Relaxed structures from a DFT study of an O vacancy near the interface of amorphous HfO2 on amorphous InGa3Zn2O8

They can include metastable forms and reference structures, such as a clean host or a free molecule. Learned potentials proposed many of the starting structures, and made any amorphous part.

A reaction's end (Ga30H2Hf40In10O159Zn20, charge +2), relaxed in r2SCAN:
261
Lattice="11 0 0 0 11 0 0 0 25.96" pbc="T T T"
O 6.11 8.372 0.009
O 8.171 1.428 0.055
O 0.544 1.49 0.394
Ga 1.801 9.567 0.582
O 0.609 6.275 0.682
O 4.43 10.992 0.688
O 3.329 8.514 0.933
O 0.2 8.632 0.859
Zn 4.815 1.899 1.036
O 4.304 5.876 0.967
In 9.735 2.524 1.181
O 7.835 9.722 1.271
Zn 7.365 0.641 1.641
H 2.574 4.736 1.639
Zn 7.032 7.937 1.722
O 7.2 5.958 1.772
In 9.852 9.889 1.863
H 1.947 4.468 1.956
Ga 1.445 1.425 2.145
Zn 5.591 4.763 2.096
Ga 4.533 9.758 2.056
O 1.237 10.555 2.052
O 3.217 1.951 2.295
O 5.868 2.867 2.329
Ga 0.21 7.09 2.303
O 9.33 7.56 2.424
O 9.304 0.849 2.492
O 0.483 2.952 2.51
O 8.668 3.717 2.566
In 3.415 6.893 2.636
Ga 8.781 5.535 2.823
O 5.937 0.079 2.94
O 5.256 8.113 2.877
O 1.617 7.896 3.119
O 10.659 5.596 3.284
Zn 7.317 2.861 3.619
Zn 3.302 3.377 3.568
O 4.301 5.077 3.603
O 3.495 10.061 3.589
Zn 4.19 0.861 3.798
Ga 1.586 9.787 3.793
Ga 0.369 4.065 3.961
O 10.29 9.706 3.984
O 1.232 0.791 4.188
In 10.121 0.91 4.522
O 8.278 6.101 4.515
Ga 6.836 10.712 4.498
In 9.07 8.06 4.577
O 2.014 4.393 4.723
O 7.121 8.932 4.713
Ga 5.433 7.993 4.756
O 3.425 7.117 4.91
O 8.05 1.06 4.963
O 10.321 3.04 5.077
O 3.694 2.102 5.171
O 6.599 3.61 5.201
Ga 3.553 5.324 5.359
O 1.599 9.397 5.624
Ga 7.169 5.241 5.672
O 5.817 6.485 5.729
O 5.835 0.341 5.916
In 1.908 1.32 6.098
Ga 2.777 8.195 6.245
Zn 5.04 2.981 6.255
O 4.616 8.779 6.404
O 9.786 7.965 6.501
O 10.816 0.415 6.602
Zn 0.005 9.419 6.748
Ga 7.466 1.214 6.781
Ga 10.45 3.481 6.848
O 4.095 4.604 6.948
Ga 4.791 10.476 7.143
O 10.53 5.232 7.316
O 3.062 0.086 7.4
O 1.081 2.755 7.35
O 7.903 5.272 7.372
Zn 5.678 7.294 7.464
O 6.292 2.369 7.609
O 9.077 2.401 7.584
Ga 9.124 6.69 7.667
O 2.071 7.475 7.756
O 8.318 10.828 7.755
Ga 9.908 0.719 8.232
O 7.434 7.74 8.191
Zn 0.932 5.94 8.328
O 5.824 10.506 8.623
In 7.676 3.657 8.728
O 0.43 9.857 8.684
Ga 4.189 4.702 8.892
O 4.566 6.703 8.922
Ga 7.465 9.491 8.855
Ga 2.223 10.388 8.923
Zn 1.77 2.703 9.067
Zn 5.469 1.577 9.229
O 3.773 2.882 9.167
O 10.221 6.958 9.247
Ga 2.881 7.439 9.501
O 2.387 5.498 9.627
O 3.506 9.233 9.552
O 5.994 4.646 9.669
O 1.955 0.817 9.992
Ga 10.73 8.742 10.035
O 9.924 1.06 10.058
O 7.193 2.072 10.093
O 8.946 9.398 10.118
In 6.321 6.675 10.228
O 8.865 4.196 10.468
O 6.421 8.865 10.467
O 1.375 7.887 10.618
Ga 9.563 5.903 10.7
Ga 4.877 9.926 10.707
O 4.863 0.743 10.835
O 1.125 3.173 10.792
Ga 8.312 0.947 11.021
Zn 0.503 0.467 11.171
In 3.32 2.017 11.241
O 8.157 6.909 11.169
Ga 1.842 4.831 11.447
Zn 7.22 3.485 11.574
O 3.546 4.048 11.682
O 10.973 5.349 11.702
Ga 7.949 8.839 11.676
O 0.058 9.615 11.848
O 5.042 6.715 11.873
In 10.26 3.15 12.018
O 7.679 10.694 12.202
O 4.497 9.383 12.395
O 8.334 2.11 12.512
Ga 4.736 5.085 12.526
Ga 1.123 8.051 12.502
O 10.95 1.295 12.838
O 2.092 6.326 12.826
O 2.773 0.931 12.922
O 6.238 4.157 12.987
Zn 5.68 8.081 13.186
O 1.269 3.732 13.351
O 10.571 7.419 13.408
O 7.578 8.262 13.364
Zn 10.309 10.4 13.453
Zn 3.419 10.216 13.634
O 9.684 4.194 13.804
Hf 0.218 5.523 13.88
Hf 7.381 0.805 14.073
Hf 1.543 1.947 14.1
O 2.091 8.618 14.051
O 4.26 5.227 14.363
Zn 8.904 7.465 14.506
O 5.696 2.009 14.671
Hf 3.152 6.91 14.694
O 8.862 10.648 14.733
O 4.891 7.926 14.946
Hf 5.687 3.993 15.03
O 0.451 10.723 15.038
O 6.071 10.598 15.233
O 8.45 2.117 15.331
O 1.633 5.664 15.37
O 3.03 2.453 15.48
O 3.232 10.582 15.524
O 7.281 5.039 15.602
O 10.036 5.937 15.617
O 0.417 2.101 15.787
Hf 9.09 4.073 15.794
Hf 9.901 0.804 16.099
Hf 4.563 0.964 16.078
O 7.907 7.83 16.122
Hf 1.522 9.435 16.131
Hf 6.135 8.838 16.367
O 2.685 7.67 16.578
O 10.959 8.079 16.684
O 5.356 3.912 17.009
O 10.925 4.076 17.025
Hf 1.807 2.948 17.144
Hf 0.644 6.177 17.07
O 5.452 7.166 17.528
O 10.063 10.346 17.503
O 5.922 1.184 17.573
O 8.412 4.225 17.718
Hf 9.096 8.451 17.689
Hf 6.826 5.604 17.756
O 7.451 9.662 17.843
O 3.453 1.807 17.868
O 9.484 1.791 17.886
O 4.896 9.701 17.856
O 2.045 10.082 17.895
O 2.152 4.768 18.018
Hf 3.675 8.046 18.387
O 1.003 1.807 18.618
O 8.219 6.798 18.645
Hf 5.251 2.811 18.755
Hf 10.032 3.598 18.881
O 10.733 5.685 18.908
O 1.623 7.435 18.919
Hf 6.339 10.875 19.127
Hf 9.993 0.377 19.253
Hf 2.604 0.467 19.3
O 6.024 4.748 19.373
O 10.098 8.348 19.482
O 3.817 6.452 19.661
O 6.873 2.052 19.775
Hf 1.752 5.553 19.893
O 4.583 0.872 19.965
O 3.223 9.383 20.027
O 8.275 10.731 20.078
O 0.691 10.736 20.189
O 8.823 4.473 20.258
O 4.125 3.384 20.36
O 0.673 3.878 20.431
Hf 9.417 6.444 20.424
Hf 0.933 8.704 20.391
O 9.794 2.036 20.483
O 6.041 9.592 20.791
Hf 4.751 5.258 21.077
O 2.319 1.527 21.165
O 0.39 6.753 21.237
Hf 7.639 3.139 21.265
O 7.911 7.525 21.279
Hf 0.514 2.236 21.553
O 2.662 5.52 21.71
Hf 7.93 9.49 21.686
Hf 4.307 8.936 21.811
O 10.087 9.248 21.826
Hf 4.234 1.895 21.889
O 6.612 4.797 21.944
O 2.259 8.405 22.032
O 5.218 7.057 22.066
O 6.226 2.06 22.486
O 9.061 5.662 22.488
O 4.315 10.84 22.482
O 4.25 3.882 22.801
O 8.728 2.674 22.935
Hf 7.184 6.518 22.956
Hf 1.672 6.731 22.963
O 0.433 0.722 23.16
O 0.452 3.199 23.331
O 8.477 10.701 23.314
O 7.04 8.563 23.416
Hf 10.446 10.056 23.527
Hf 9.621 4.295 23.84
O 3.345 1.643 23.928
O 0.525 8.303 23.989
O 4.102 8.838 24.035
O 0.246 5.752 24.162
Hf 7.123 2.124 24.364
O 3.021 6.183 24.437
Hf 4.11 10.81 24.528
Hf 1.443 1.771 24.616
Hf 4.169 4.325 24.637
O 5.712 5.875 24.613
O 6.157 0.212 24.69
O 7.825 3.998 24.806
O 8.567 6.605 24.853
Hf 7.446 9.696 25.027
O 2.079 10.67 25.114
O 9.451 9.274 25.173
Hf 10.375 7.383 25.299
O 5.413 2.907 25.38
O 2.331 3.63 25.38
Hf 4.461 7.367 25.392
Ga 0.966 4.777 25.678
O 10.314 3.965 25.771
Zn 7.292 5.47 25.87

A reaction's end (Ga30H2Hf40In10O159Zn20, charge +2), relaxed in HSE06:
261
Lattice="11 0 0 0 11 0 0 0 25.96" pbc="T T T"
Ga 0.83 4.947 0.079
O 0.596 1.42 0.531
Ga 1.797 9.299 0.499
O 0.673 7.869 0.598
O 4.299 10.967 0.668
O 4.389 5.764 0.859
O 10.177 5.85 0.923
O 3.426 8.43 0.923
Zn 4.731 1.884 0.995
In 9.548 2.414 0.959
H 1.662 5.435 1.424
O 7.69 9.823 1.386
Zn 7.202 0.755 1.726
O 7.221 5.903 1.711
Zn 7.003 7.92 1.745
In 9.761 9.908 1.839
O 0.994 10.258 1.919
H 1.28 3.664 1.95
Ga 4.477 9.701 2.041
Zn 5.65 4.627 2.079
Ga 1.452 1.199 2.163
O 6.137 2.649 2.157
Ga 0.161 6.988 2.212
O 3.195 1.893 2.291
O 9.408 7.846 2.385
O 9.309 0.893 2.466
O 8.845 3.62 2.507
Ga 8.899 5.459 2.542
In 3.394 6.745 2.508
O 0.814 3.125 2.598
O 5.216 8.049 2.854
O 5.786 10.985 3.007
O 1.599 7.737 3.091
O 4.263 4.934 3.501
O 10.623 5.718 3.484
O 3.304 10.03 3.451
Zn 7.48 2.82 3.608
Zn 3.14 3.293 3.624
Ga 1.444 9.58 3.72
Zn 4.104 0.759 3.804
O 1.175 0.768 4.039
O 10.316 9.712 4.039
Ga 0.377 4.214 4.112
O 8.202 6.073 4.255
In 10.091 0.848 4.508
In 9.085 7.978 4.506
Ga 6.794 10.632 4.495
Ga 5.439 7.905 4.706
O 7.123 8.863 4.681
O 2.042 4.433 4.826
O 3.478 7.07 4.843
O 8.029 0.985 4.941
O 10.38 3 5.051
O 6.588 3.589 5.078
O 3.643 2.015 5.171
Ga 3.661 5.3 5.321
Ga 7.232 5.208 5.528
O 1.618 9.356 5.578
O 5.828 6.397 5.676
O 5.839 0.276 5.932
In 1.877 1.172 6.051
Zn 5.07 2.914 6.196
Ga 2.802 8.144 6.177
O 9.793 7.877 6.429
O 4.636 8.715 6.365
O 10.828 0.351 6.545
Zn 0.009 9.34 6.694
Ga 7.465 1.117 6.778
Ga 10.491 3.393 6.852
O 4.166 4.552 6.91
O 7.963 5.208 7.239
Ga 4.801 10.389 7.15
O 1.092 2.609 7.336
O 10.579 5.147 7.295
O 3.068 0.002 7.373
Zn 5.724 7.207 7.421
O 6.336 2.333 7.562
O 9.104 2.334 7.561
Ga 9.152 6.625 7.623
O 2.107 7.441 7.705
O 8.354 10.755 7.728
Ga 9.934 0.656 8.203
O 7.461 7.675 8.171
Zn 0.959 5.918 8.293
O 0.446 9.826 8.645
O 5.869 10.461 8.597
In 7.709 3.634 8.678
Ga 4.241 4.682 8.85
Ga 7.495 9.424 8.841
O 4.598 6.677 8.901
Ga 2.239 10.351 8.918
Zn 1.824 2.665 9.042
Zn 5.507 1.564 9.21
O 3.815 2.874 9.164
O 10.242 6.915 9.2
Ga 2.903 7.409 9.457
O 3.527 9.201 9.547
O 6.05 4.65 9.596
O 2.418 5.48 9.599
O 1.99 0.786 9.98
O 9.932 1.004 10.022
Ga 10.759 8.716 10.014
O 7.216 2.078 10.077
O 8.977 9.343 10.099
In 6.341 6.653 10.234
O 8.889 4.184 10.423
O 6.452 8.841 10.454
O 1.393 7.868 10.587
Ga 9.586 5.883 10.67
Ga 4.903 9.895 10.703
O 4.864 0.71 10.787
O 1.146 3.163 10.76
Ga 8.336 0.961 11.011
Zn 0.512 0.466 11.14
O 8.184 6.888 11.142
In 3.353 2 11.229
Ga 1.867 4.813 11.421
Zn 7.276 3.502 11.572
O 3.565 4.03 11.677
O 10.999 5.34 11.683
Ga 7.981 8.833 11.663
O 0.106 9.608 11.832
O 5.1 6.682 11.889
In 10.312 3.158 12.039
O 7.72 10.702 12.191
O 4.548 9.373 12.398
O 8.394 2.12 12.492
Ga 4.745 5.062 12.541
Ga 1.162 8.046 12.486
O 0.015 1.299 12.819
O 2.125 6.328 12.813
O 2.837 0.954 12.932
O 6.24 4.117 12.987
Zn 5.725 8.066 13.208
O 1.294 3.733 13.333
O 7.627 8.256 13.342
O 10.615 7.425 13.395
Zn 10.4 10.421 13.461
Zn 3.469 10.222 13.633
O 9.72 4.215 13.8
Hf 0.26 5.539 13.864
O 2.128 8.624 14.048
Hf 7.433 0.807 14.091
Hf 1.588 1.955 14.104
O 4.298 5.24 14.375
Zn 8.941 7.49 14.519
O 5.751 2.023 14.715
Hf 3.191 6.93 14.707
O 8.938 10.686 14.726
O 4.932 7.939 14.971
Hf 5.727 4.01 15.052
O 0.527 10.771 15.061
O 8.498 2.136 15.333
O 6.139 10.617 15.277
O 1.662 5.691 15.361
O 3.061 2.462 15.489
O 3.306 10.586 15.529
O 7.31 5.06 15.604
O 10.074 5.962 15.603
O 0.444 2.16 15.772
Hf 9.123 4.106 15.79
Hf 9.953 0.841 16.113
Hf 4.609 0.987 16.104
O 7.96 7.911 16.139
Hf 1.581 9.453 16.147
Hf 6.168 8.852 16.43
O 2.716 7.68 16.595
O -0.001 8.111 16.71
O 5.411 3.936 17.046
O 10.946 4.109 17.034
Hf 1.835 2.992 17.143
Hf 0.668 6.2 17.066
O 10.083 10.378 17.515
O 5.928 1.184 17.63
O 5.485 7.165 17.552
O 8.441 4.257 17.708
Hf 9.128 8.488 17.731
Hf 6.836 5.592 17.811
O 9.519 1.815 17.9
O 3.486 1.864 17.878
O 4.939 9.683 17.945
O 7.473 9.672 17.919
O 2.144 10.097 17.891
O 2.163 4.826 18.011
Hf 3.687 8.06 18.427
O 1.047 1.818 18.576
O 8.232 6.829 18.671
Hf 5.255 2.82 18.801
Hf 10.053 3.626 18.883
O 10.748 5.744 18.904
O 1.651 7.495 18.974
Hf 6.359 10.899 19.21
Hf 10.017 0.398 19.275
Hf 2.622 0.508 19.299
O 6.074 4.732 19.449
O 10.119 8.414 19.543
O 3.831 6.441 19.676
O 6.872 2.073 19.819
Hf 1.758 5.607 19.905
O 4.577 0.921 20.002
O 3.233 9.385 20.091
O 0.749 10.765 20.144
O 8.302 10.787 20.125
O 8.834 4.498 20.244
O 4.143 3.434 20.417
O 0.697 3.906 20.356
Hf 9.441 6.482 20.416
O 9.843 2.064 20.48
Hf 0.957 8.757 20.471
O 6.096 9.723 20.957
O 2.308 1.585 21.155
Hf 4.708 5.307 21.162
Hf 7.572 3.267 21.259
O 0.388 6.791 21.257
O 8.03 7.664 21.326
Hf 0.523 2.309 21.549
O 2.635 5.594 21.74
Hf 8.052 9.613 21.801
Hf 4.322 9.028 21.86
O 10.195 9.53 21.894
Hf 4.168 1.976 21.952
O 6.585 4.884 22.009
O 5.259 7.158 22.061
O 2.243 8.443 22.148
O 9.097 5.667 22.443
O 6.174 2.127 22.51
O 4.168 10.941 22.529
O 4.178 3.932 22.877
Hf 7.21 6.648 22.921
O 8.614 2.82 22.955
Hf 1.599 6.768 23.032
O 0.419 3.454 23.182
O 0.372 0.944 23.282
O 7.223 8.66 23.527
O 8.603 10.754 23.509
Hf 10.586 10.162 23.698
Hf 9.599 4.361 23.876
O 0.227 8.207 23.879
O 4.205 8.902 24.034
O 3.123 1.713 24.058
Hf 7.035 2.142 24.372
O 3.054 6.317 24.416
O 0.252 5.797 24.451
Hf 3.893 10.855 24.549
O 5.739 5.888 24.557
O 6.031 0.268 24.66
Hf 1.236 2.163 24.711
Hf 4.09 4.43 24.73
O 8.452 6.438 24.699
O 1.884 10.349 24.989
O 8.064 3.776 25.193
Hf 7.455 9.922 25.155
Hf 4.57 7.418 25.346
Hf 10.129 7.372 25.315
O 5.385 2.977 25.39
O 2.282 3.823 25.476
O 9.581 9.401 25.53
O 10.662 3.512 25.57
Zn 7.208 5.382 25.812
O 8.099 1.145 25.918
O 6.213 8.387 25.954

A reaction's end (Ga30H2Hf40In10O159Zn20, charge +2), relaxed in HSE06:
261
Lattice="11 0 0 0 11 0 0 0 25.96" pbc="T T T"
O 6.115 8.38 0.002
O 8.17 1.47 0.071
O 0.557 1.496 0.4
Ga 1.8 9.58 0.593
O 4.466 0.013 0.69
O 0.589 6.274 0.681
O 3.338 8.547 0.936
O 0.2 8.645 0.852
Zn 4.814 1.927 1.047
O 4.292 5.92 0.99
In 9.742 2.527 1.189
O 7.877 9.704 1.248
Zn 7.4 0.605 1.628
H 2.574 4.747 1.632
Zn 7.025 7.947 1.717
O 7.216 5.971 1.773
In 9.87 9.878 1.898
H 1.947 4.478 1.95
Ga 1.442 1.426 2.144
Zn 5.581 4.812 2.112
Ga 4.533 9.778 2.054
O 1.232 10.559 2.067
O 3.208 1.95 2.304
Ga 0.219 7.084 2.308
O 5.825 2.916 2.352
O 9.324 0.842 2.496
O 0.479 2.943 2.519
O 9.356 7.566 2.456
O 8.673 3.732 2.56
In 3.426 6.923 2.657
Ga 8.792 5.546 2.834
O 5.961 0.093 2.941
O 5.255 8.136 2.891
O 1.627 7.904 3.104
O 10.67 5.589 3.282
Zn 7.298 2.909 3.601
Zn 3.312 3.385 3.568
O 4.279 5.102 3.612
O 3.5 10.082 3.581
Zn 4.198 0.877 3.799
Ga 1.6 9.8 3.803
Ga 0.367 4.059 3.963
O 10.279 9.713 4.003
O 1.233 0.788 4.212
In 10.128 0.91 4.533
O 8.293 6.111 4.523
Ga 6.85 10.724 4.499
In 9.075 8.067 4.596
O 2.008 4.383 4.729
O 7.135 8.946 4.701
Ga 5.455 8.005 4.765
O 3.424 7.119 4.925
O 8.068 1.05 4.982
O 10.337 3.035 5.089
O 3.701 2.111 5.181
O 6.614 3.633 5.207
Ga 3.522 5.328 5.361
O 1.601 9.383 5.62
Ga 7.185 5.258 5.686
O 5.843 6.508 5.735
O 5.841 0.346 5.911
In 1.917 1.337 6.103
Ga 2.788 8.204 6.249
Zn 5.053 3.005 6.256
O 4.622 8.791 6.395
O 9.793 7.968 6.507
O 10.816 0.418 6.619
Ga 7.463 1.217 6.781
Zn 0.017 9.427 6.761
Ga 10.462 3.489 6.855
O 4.097 4.625 6.944
Ga 4.797 10.484 7.137
O 10.544 5.235 7.321
O 3.066 0.087 7.392
O 1.082 2.744 7.362
O 7.922 5.278 7.381
Zn 5.686 7.304 7.473
O 6.306 2.378 7.61
O 9.083 2.424 7.594
Ga 9.136 6.697 7.676
O 2.096 7.472 7.756
O 8.312 10.848 7.766
Ga 9.892 0.75 8.223
O 7.447 7.753 8.181
Zn 0.939 5.96 8.331
O 5.831 10.505 8.612
In 7.679 3.668 8.739
O 0.468 9.835 8.693
Ga 4.197 4.716 8.887
O 4.576 6.719 8.936
Ga 7.475 9.492 8.851
Ga 2.239 10.399 8.925
Zn 1.79 2.708 9.076
Zn 5.489 1.585 9.234
O 3.785 2.899 9.178
O 10.227 6.954 9.257
Ga 2.889 7.447 9.501
O 6 4.67 9.647
O 2.402 5.5 9.629
O 3.508 9.242 9.564
O 1.972 0.825 9.997
O 9.923 1.048 10.049
Ga 10.747 8.74 10.038
O 7.201 2.093 10.107
O 8.959 9.39 10.111
In 6.318 6.678 10.245
O 8.87 4.201 10.476
O 6.429 8.868 10.458
O 1.386 7.874 10.624
Ga 9.567 5.903 10.708
Ga 4.886 9.927 10.707
O 4.864 0.74 10.824
O 1.113 3.187 10.791
Ga 8.323 0.967 11.023
Zn 0.502 0.469 11.156
In 3.339 2.015 11.24
O 8.158 6.912 11.15
Ga 1.846 4.832 11.44
Zn 7.266 3.5 11.604
O 3.538 4.035 11.699
O 10.979 5.356 11.71
Ga 7.956 8.851 11.658
O 0.077 9.608 11.841
O 5.062 6.692 11.891
In 10.29 3.155 12.044
O 7.689 10.71 12.193
O 4.516 9.383 12.391
O 8.374 2.112 12.516
Ga 4.734 5.066 12.538
Ga 1.135 8.04 12.503
O 10.988 1.293 12.837
O 2.1 6.317 12.831
O 2.803 0.946 12.924
O 6.227 4.13 12.996
Zn 5.695 8.08 13.185
O 7.594 8.273 13.338
O 1.268 3.729 13.361
O 10.59 7.417 13.417
Zn 10.351 10.41 13.454
Zn 3.427 10.213 13.625
O 9.693 4.202 13.807
Hf 0.234 5.524 13.884
O 2.107 8.609 14.047
Hf 7.405 0.796 14.079
Hf 1.571 1.949 14.104
O 4.272 5.219 14.372
Zn 8.916 7.486 14.49
O 5.723 1.999 14.691
Hf 3.169 6.905 14.694
O 8.889 10.651 14.727
O 4.91 7.913 14.945
Hf 5.694 3.981 15.043
O 0.468 10.707 15.054
O 6.095 10.591 15.24
O 8.484 2.108 15.333
O 1.648 5.671 15.371
O 3.055 2.448 15.486
O 3.247 10.579 15.52
O 7.288 5.019 15.613
O 10.059 5.922 15.625
O 0.451 2.083 15.79
Hf 9.103 4.069 15.796
Hf 9.926 0.794 16.102
Hf 4.583 0.948 16.084
O 7.933 7.839 16.111
Hf 1.547 9.419 16.135
Hf 6.151 8.822 16.373
O 2.713 7.667 16.574
O 10.982 8.065 16.693
O 5.376 3.905 17.024
O 10.938 4.054 17.027
Hf 1.825 2.929 17.149
Hf 0.652 6.156 17.07
O 5.478 7.15 17.53
O 10.062 10.334 17.506
O 5.935 1.168 17.584
O 8.431 4.212 17.719
Hf 9.112 8.436 17.688
Hf 6.837 5.576 17.768
O 3.471 1.791 17.866
O 9.512 1.777 17.89
O 7.458 9.634 17.851
O 4.912 9.681 17.856
O 2.071 10.059 17.897
O 2.156 4.754 18.013
Hf 3.692 8.027 18.389
O 1.028 1.78 18.615
O 8.237 6.78 18.64
Hf 5.265 2.79 18.764
Hf 10.049 3.583 18.884
O 10.75 5.665 18.912
O 1.644 7.415 18.917
Hf 6.348 10.852 19.127
Hf 2.617 0.449 19.299
Hf 10.012 0.364 19.254
O 6.046 4.719 19.388
O 10.115 8.322 19.479
O 3.827 6.42 19.647
O 6.878 2.035 19.793
Hf 1.765 5.538 19.889
O 4.593 0.86 19.965
O 3.247 9.359 20.028
O 8.29 10.714 20.067
O 0.712 10.711 20.179
O 8.844 4.453 20.264
O 4.139 3.37 20.363
O 0.692 3.859 20.424
Hf 9.429 6.43 20.416
Hf 0.948 8.684 20.383
O 9.828 2.015 20.483
O 6.056 9.586 20.795
Hf 4.754 5.247 21.078
O 2.334 1.509 21.165
O 0.406 6.74 21.232
Hf 7.63 3.145 21.269
O 7.928 7.511 21.278
Hf 0.536 2.227 21.554
O 2.671 5.517 21.706
Hf 7.948 9.476 21.672
Hf 4.322 8.934 21.817
O 10.105 9.239 21.809
Hf 4.245 1.882 21.889
O 6.611 4.798 21.951
O 2.272 8.393 22.026
O 5.223 7.051 22.058
O 6.229 2.071 22.499
O 9.063 5.653 22.489
O 4.334 10.837 22.491
O 4.249 3.874 22.792
O 8.72 2.676 22.934
Hf 7.191 6.516 22.949
Hf 1.679 6.728 22.956
O 0.449 0.718 23.171
O 0.458 3.191 23.328
O 8.495 10.676 23.296
O 7.041 8.558 23.397
Hf 10.462 10.046 23.508
Hf 9.63 4.285 23.835
O 3.354 1.639 23.93
O 0.542 8.299 23.982
O 4.11 8.844 24.039
O 0.251 5.752 24.161
Hf 7.119 2.144 24.377
O 3.03 6.188 24.437
Hf 4.131 10.815 24.536
Hf 1.455 1.771 24.622
Hf 4.168 4.333 24.619
O 5.706 5.879 24.624
O 6.187 0.211 24.691
O 7.835 4.014 24.799
O 8.572 6.627 24.851
Hf 7.464 9.679 25.002
O 9.467 9.268 25.14
O 2.105 10.686 25.137
Hf 10.384 7.39 25.29
O 5.411 2.924 25.379
O 2.334 3.642 25.373
Hf 4.462 7.376 25.401
Ga 0.962 4.78 25.675
O 10.325 3.948 25.762
Zn 7.306 5.489 25.863
